Relaxed structures: P63mc BeO(10-10) on Fd-3m Ge(111)

7 cells of BeO(10-10) on 6 of Ge(111), with [2-423] along [1-21]; the film is strained by +3.9% and −2.6% in the plane and +0.2% along its normal. The learned potential PET-MAD placed the film on the substrate, for up to three pairs of terminations. DFT then relaxed up to 6 Å on each side of the interface, with the rest of the substrate held and the rest of the film rigid, and the same atoms of each slab alone.

The interface (98 Be, 84 Ge, 6 H and 98 O atoms), relaxed in r2SCAN+rVV10:
286
Lattice="0 6.9296 0 -12.0024 0 0 0 0 51.84" pbc="T T F"
H -9.992 1.156 6.514
H -5.991 1.156 6.514
H -1.99 1.156 6.514
H -11.992 4.621 6.514
H -7.991 4.621 6.514
H -3.99 4.621 6.514
Ge -9.993 1.157 8.056
Ge -5.992 1.157 8.056
Ge -1.992 1.157 8.056
Ge -11.994 4.622 8.056
Ge -7.993 4.622 8.056
Ge -3.992 4.622 8.056
Ge -11.994 2.312 8.835
Ge -7.994 2.312 8.835
Ge -3.993 2.312 8.835
Ge -9.994 5.776 8.835
Ge -5.993 5.776 8.835
Ge -1.992 5.776 8.835
Ge -11.995 2.311 11.28
Ge -7.994 2.311 11.28
Ge -3.993 2.311 11.28
Ge -9.994 5.775 11.28
Ge -5.994 5.775 11.28
Ge -1.993 5.775 11.28
Ge -11.995 0.001 12.102
Ge -7.995 0.001 12.102
Ge -3.994 0.001 12.102
Ge -9.995 3.465 12.102
Ge -5.994 3.465 12.102
Ge -1.994 3.465 12.102
Ge -8.002 0 14.551
Ge -4.001 0 14.551
Ge 0 0 14.551
Ge -10.002 3.465 14.551
Ge -6.001 3.465 14.551
Ge -2 3.465 14.551
Ge -10.002 1.155 15.368
Ge -6.001 1.155 15.368
Ge -2 1.155 15.368
Ge -8.002 4.62 15.368
Ge -4.001 4.62 15.368
Ge 0 4.62 15.368
Ge -10.002 1.155 17.818
Ge -6.001 1.155 17.818
Ge -2 1.155 17.818
Ge -8.002 4.62 17.818
Ge -4.001 4.62 17.818
Ge 0 4.62 17.818
Ge -8.002 2.31 18.634
Ge -4.001 2.31 18.634
Ge 0 2.31 18.634
Ge -10.002 5.775 18.634
Ge -6.001 5.775 18.634
Ge -2 5.775 18.634
Ge -8.002 2.31 21.084
Ge -4.001 2.31 21.084
Ge 0 2.31 21.084
Ge -10.002 5.775 21.084
Ge -6.001 5.775 21.084
Ge -2 5.775 21.084
Ge -8.002 0 21.901
Ge -4.001 0 21.901
Ge 0 0 21.901
Ge -10.002 3.465 21.901
Ge -6.001 3.465 21.901
Ge -2 3.465 21.901
Ge -0.005 0.028 24.337
Ge -9.969 3.489 24.348
Ge -3.998 6.882 24.342
Ge -5.997 3.481 24.36
Ge -2.014 3.462 24.399
Ge -8.03 6.908 24.351
Ge -5.985 1.132 25.034
Ge -10.016 1.181 25.134
Ge -11.998 4.645 25.11
Ge -2.044 1.117 25.179
Ge -7.959 4.613 25.256
Ge -4.015 4.609 25.3
Ge -6.166 1.214 27.439
Ge -10.091 1.155 27.533
Ge -11.81 4.581 27.527
Ge -1.964 1.186 27.677
Ge -8.073 4.511 27.74
Ge -4.001 4.662 27.93
Ge -4.141 2.192 28.381
Ge -1.765 5.732 28.389
Ge -8.099 2.146 28.549
Ge -0.013 2.365 28.482
Ge -9.976 5.848 28.491
Ge -6.14 5.936 28.473
O -4.629 1.881 30.527
O -6.35 6.737 30.491
Be -7.623 0.988 30.619
O -1.262 5.801 30.565
Be -0.575 1.906 30.706
O -2.925 3.824 30.724
Be -9.298 5.812 30.708
O -11.481 0.819 30.81
O -9.806 2.846 30.791
O -8.08 4.801 30.768
Be -5.833 2.863 30.88
Be -10.95 3.828 30.91
Be -4.068 4.814 30.873
Be -2.37 6.84 30.886
Be -5.061 0.446 31.272
O -3.767 6.293 31.349
O -8.876 0.332 31.393
O -2.032 1.34 31.362
Be -10.178 1.436 31.389
Be -3.291 2.448 31.36
Be -8.504 3.453 31.412
O -5.463 4.296 31.387
Be -1.608 4.389 31.366
Be -6.819 5.413 31.379
Be -11.868 6.391 31.375
O -7.145 2.297 31.47
O -0.34 3.324 31.483
O -10.643 5.266 31.485
O -5.455 0.815 32.901
Be -1.577 0.95 32.996
O -10.614 1.815 33.03
Be -6.758 1.92 33.006
O -3.763 2.794 32.957
Be -11.88 2.914 33.025
O -8.893 3.797 33.028
Be -5.031 3.904 33.02
O -2.049 4.802 32.971
Be -10.17 4.903 33.023
O -7.16 5.79 32.968
Be -3.305 5.89 33.028
O -0.357 6.749 32.984
Be -8.465 6.891 32.96
O -2.898 0.334 33.749
Be -4.188 1.44 33.738
Be -2.467 3.424 33.749
Be -5.902 6.405 33.74
Be -11.043 0.452 33.752
O -8.028 1.31 33.773
O -1.193 2.309 33.771
Be -9.33 2.434 33.769
O -6.31 3.296 33.769
O -11.475 4.289 33.793
Be -7.619 4.427 33.757
O -4.602 5.279 33.754
Be -0.75 5.399 33.763
O -9.746 6.273 33.769
O -11.465 0.822 35.305
Be -7.607 0.947 35.314
O -4.607 1.812 35.305
Be -0.749 1.937 35.314
O -9.751 2.802 35.305
Be -5.893 2.927 35.314
O -2.892 3.792 35.305
Be -11.036 3.917 35.314
O -8.036 4.782 35.305
Be -4.178 4.907 35.314
O -1.177 5.772 35.305
Be -9.322 5.897 35.314
O -6.321 6.762 35.305
Be -2.463 6.887 35.314
O -8.894 0.327 36.103
Be -5.034 0.453 36.094
O -2.035 1.317 36.103
Be -10.178 1.442 36.094
O -7.179 2.307 36.103
Be -3.32 2.433 36.094
O -0.32 3.297 36.103
Be -8.464 3.422 36.094
O -5.464 4.287 36.103
Be -1.605 4.412 36.094
O -10.608 5.277 36.103
Be -6.749 5.402 36.094
O -3.75 6.267 36.103
Be -11.893 6.392 36.094
O -5.464 0.822 37.637
Be -1.606 0.947 37.646
O -10.608 1.812 37.637
Be -6.75 1.937 37.646
O -3.749 2.802 37.637
Be -11.894 2.927 37.646
O -8.893 3.792 37.637
Be -5.035 3.917 37.646
O -2.035 4.782 37.637
Be -10.179 4.907 37.646
O -7.179 5.772 37.637
Be -3.321 5.897 37.646
O -0.32 6.762 37.637
Be -8.464 6.887 37.646
O -2.892 0.327 38.435
Be -11.036 0.453 38.426
O -8.036 1.317 38.435
Be -4.177 1.442 38.426
O -1.178 2.307 38.435
Be -9.321 2.433 38.426
O -6.322 3.297 38.435
Be -2.462 3.422 38.426
O -11.466 4.287 38.435
Be -7.606 4.412 38.426
O -4.607 5.277 38.435
Be -0.748 5.402 38.426
O -9.751 6.267 38.435
Be -5.892 6.392 38.426
O -11.465 0.822 39.969
Be -7.607 0.947 39.978
O -4.607 1.812 39.969
Be -0.749 1.937 39.978
O -9.751 2.802 39.969
Be -5.893 2.927 39.978
O -2.892 3.792 39.969
Be -11.036 3.917 39.978
O -8.036 4.782 39.969
Be -4.178 4.907 39.978
O -1.177 5.772 39.969
Be -9.322 5.897 39.978
O -6.321 6.762 39.969
Be -2.463 6.887 39.978
O -8.894 0.327 40.767
Be -5.034 0.453 40.758
O -2.035 1.317 40.767
Be -10.178 1.442 40.758
O -7.179 2.307 40.767
Be -3.32 2.433 40.758
O -0.32 3.297 40.767
Be -8.464 3.422 40.758
O -5.464 4.287 40.767
Be -1.605 4.412 40.758
O -10.608 5.277 40.767
Be -6.749 5.402 40.758
O -3.75 6.267 40.767
Be -11.893 6.392 40.758
O -5.467 0.825 42.306
Be -1.616 0.955 42.317
O -10.611 1.815 42.306
Be -6.76 1.945 42.317
O -3.752 2.805 42.306
Be -11.904 2.935 42.317
O -8.896 3.795 42.306
Be -5.045 3.925 42.317
O -2.038 4.785 42.306
Be -10.189 4.915 42.317
O -7.181 5.774 42.306
Be -3.33 5.905 42.317
O -0.323 6.764 42.306
Be -8.474 6.895 42.317
Be -11.022 0.439 43.044
Be -4.163 1.429 43.044
Be -9.307 2.419 43.044
Be -2.449 3.409 43.044
Be -7.592 4.399 43.044
Be -0.734 5.389 43.044
Be -5.878 6.379 43.044
O -2.899 0.334 43.078
O -8.043 1.324 43.078
O -1.184 2.314 43.078
O -6.328 3.304 43.078
O -11.472 4.294 43.078
O -4.614 5.284 43.078
O -9.758 6.274 43.078
O -11.471 0.827 44.673
Be -7.62 0.96 44.733
O -4.612 1.817 44.673
Be -0.762 1.95 44.733
O -9.756 2.807 44.673
Be -5.906 2.94 44.733
O -2.897 3.797 44.673
Be -11.05 3.93 44.733
O -8.041 4.787 44.673
Be -4.191 4.92 44.733
O -1.183 5.776 44.673
Be -9.335 5.91 44.733
O -6.327 6.766 44.673
Be -2.477 6.9 44.733
Be -4.914 0.346 45.144
Be -10.058 1.336 45.144
Be -3.2 2.326 45.144
Be -8.343 3.316 45.144
Be -1.485 4.306 45.144
Be -6.629 5.296 45.144
Be -11.773 6.286 45.144
O -8.929 0.361 45.365
O -2.07 1.351 45.365
O -7.214 2.341 45.365
O -0.355 3.331 45.365
O -5.499 4.321 45.365
O -10.643 5.311 45.365
O -3.785 6.301 45.365

The strained slab of P63mc BeO(10-10) alone (98 Be and 98 O atoms), relaxed in r2SCAN+rVV10:
196
Lattice="0 6.9296 0 -12.0024 0 0 0 0 28" pbc="T T F"
O -11.509 0.877 6.663
O -4.651 1.867 6.663
O -9.795 2.857 6.663
O -2.936 3.847 6.662
O -8.08 4.836 6.662
O -1.221 5.827 6.663
O -6.365 6.816 6.663
Be -7.492 0.863 6.873
Be -0.634 1.853 6.873
Be -5.778 2.843 6.873
Be -10.922 3.833 6.873
Be -4.063 4.823 6.873
Be -9.207 5.813 6.873
Be -2.348 6.803 6.873
Be -5.057 0.486 7.288
Be -10.201 1.476 7.289
Be -3.342 2.466 7.289
Be -8.486 3.456 7.288
Be -1.627 4.446 7.289
Be -6.771 5.436 7.288
Be -11.915 6.426 7.289
O -8.903 0.352 7.351
O -2.044 1.342 7.351
O -7.188 2.332 7.351
O -0.33 3.322 7.351
O -5.474 4.312 7.351
O -10.617 5.302 7.35
O -3.759 6.292 7.351
O -5.481 0.853 8.954
Be -1.601 0.958 8.985
O -10.625 1.843 8.954
Be -6.745 1.948 8.984
O -3.766 2.833 8.954
Be -11.889 2.938 8.985
O -8.91 3.823 8.954
Be -5.031 3.928 8.985
O -2.051 4.814 8.954
Be -10.175 4.918 8.984
O -7.195 5.803 8.954
Be -3.316 5.908 8.985
O -0.337 6.793 8.954
Be -8.46 6.898 8.984
O -2.903 0.354 9.726
Be -11.058 0.486 9.713
O -8.047 1.343 9.725
Be -4.2 1.476 9.713
O -1.189 2.334 9.726
Be -9.343 2.466 9.713
O -6.333 3.323 9.725
Be -2.485 3.456 9.713
O -11.476 4.314 9.726
Be -7.629 4.446 9.713
O -4.618 5.303 9.726
Be -0.77 5.436 9.713
O -9.762 6.293 9.726
Be -5.914 6.426 9.713
O -11.476 0.847 11.269
Be -7.618 0.972 11.278
O -4.617 1.837 11.269
Be -0.759 1.962 11.278
O -9.761 2.827 11.269
Be -5.903 2.952 11.278
O -2.902 3.817 11.269
Be -11.047 3.942 11.278
O -8.046 4.807 11.269
Be -4.188 4.932 11.278
O -1.188 5.797 11.269
Be -9.332 5.922 11.278
O -6.332 6.787 11.269
Be -2.474 6.911 11.278
O -8.904 0.352 12.067
Be -5.045 0.477 12.058
O -2.045 1.342 12.067
Be -10.189 1.467 12.058
O -7.189 2.332 12.067
Be -3.33 2.457 12.058
O -0.331 3.322 12.067
Be -8.474 3.447 12.058
O -5.475 4.312 12.067
Be -1.615 4.437 12.058
O -10.619 5.302 12.067
Be -6.759 5.427 12.058
O -3.76 6.292 12.067
Be -11.903 6.417 12.058
O -5.474 0.847 13.601
Be -1.616 0.972 13.61
O -10.618 1.837 13.601
Be -6.76 1.962 13.61
O -3.76 2.827 13.601
Be -11.904 2.952 13.61
O -8.904 3.817 13.601
Be -5.046 3.942 13.61
O -2.045 4.807 13.601
Be -10.19 4.932 13.61
O -7.189 5.797 13.601
Be -3.331 5.922 13.61
O -0.331 6.787 13.601
Be -8.475 6.911 13.61
O -2.903 0.352 14.399
Be -11.046 0.477 14.39
O -8.047 1.342 14.399
Be -4.187 1.467 14.39
O -1.188 2.332 14.399
Be -9.331 2.457 14.39
O -6.332 3.322 14.399
Be -2.473 3.447 14.39
O -11.476 4.312 14.399
Be -7.617 4.437 14.39
O -4.617 5.302 14.399
Be -0.758 5.427 14.39
O -9.761 6.292 14.399
Be -5.902 6.417 14.39
O -11.476 0.847 15.933
Be -7.618 0.972 15.942
O -4.617 1.837 15.933
Be -0.759 1.962 15.942
O -9.761 2.827 15.933
Be -5.903 2.952 15.942
O -2.902 3.817 15.933
Be -11.047 3.942 15.942
O -8.046 4.807 15.933
Be -4.188 4.932 15.942
O -1.188 5.797 15.933
Be -9.332 5.922 15.942
O -6.332 6.787 15.933
Be -2.474 6.911 15.942
O -8.904 0.352 16.731
Be -5.045 0.477 16.722
O -2.045 1.342 16.731
Be -10.189 1.467 16.722
O -7.189 2.332 16.731
Be -3.33 2.457 16.722
O -0.331 3.322 16.731
Be -8.474 3.447 16.722
O -5.475 4.312 16.731
Be -1.615 4.437 16.722
O -10.619 5.302 16.731
Be -6.759 5.427 16.722
O -3.76 6.292 16.731
Be -11.903 6.417 16.722
O -5.477 0.85 18.27
Be -1.626 0.98 18.281
O -10.621 1.84 18.27
Be -6.77 1.97 18.281
O -3.762 2.829 18.27
Be -11.914 2.96 18.281
O -8.906 3.819 18.27
Be -5.056 3.95 18.281
O -2.048 4.809 18.27
Be -10.199 4.94 18.281
O -7.192 5.799 18.27
Be -3.341 5.93 18.281
O -0.333 6.789 18.27
Be -8.485 6.92 18.281
O -2.909 0.359 19.042
Be -11.032 0.464 19.007
O -8.053 1.349 19.042
Be -4.174 1.454 19.007
O -1.195 2.339 19.042
Be -9.318 2.444 19.007
O -6.339 3.329 19.042
Be -2.459 3.434 19.007
O -11.482 4.319 19.042
Be -7.603 4.424 19.007
O -4.624 5.309 19.042
Be -0.744 5.414 19.007
O -9.768 6.298 19.042
Be -5.888 6.404 19.007
O -11.481 0.852 20.637
O -4.622 1.842 20.637
O -9.766 2.832 20.637
O -2.908 3.822 20.637
O -8.052 4.811 20.637
O -1.193 5.801 20.637
O -6.337 6.791 20.637
Be -7.631 0.985 20.697
Be -0.772 1.975 20.697
Be -5.916 2.965 20.697
Be -11.06 3.955 20.697
Be -4.202 4.945 20.697
Be -9.345 5.935 20.697
Be -2.487 6.925 20.697
Be -4.925 0.371 21.108
Be -10.069 1.361 21.108
Be -3.21 2.351 21.108
Be -8.354 3.341 21.108
Be -1.495 4.331 21.108
Be -6.639 5.321 21.108
Be -11.783 6.311 21.108
O -8.939 0.386 21.329
O -2.08 1.376 21.329
O -7.224 2.366 21.329
O -0.366 3.356 21.329
O -5.51 4.346 21.329
O -10.654 5.336 21.329
O -3.795 6.326 21.329
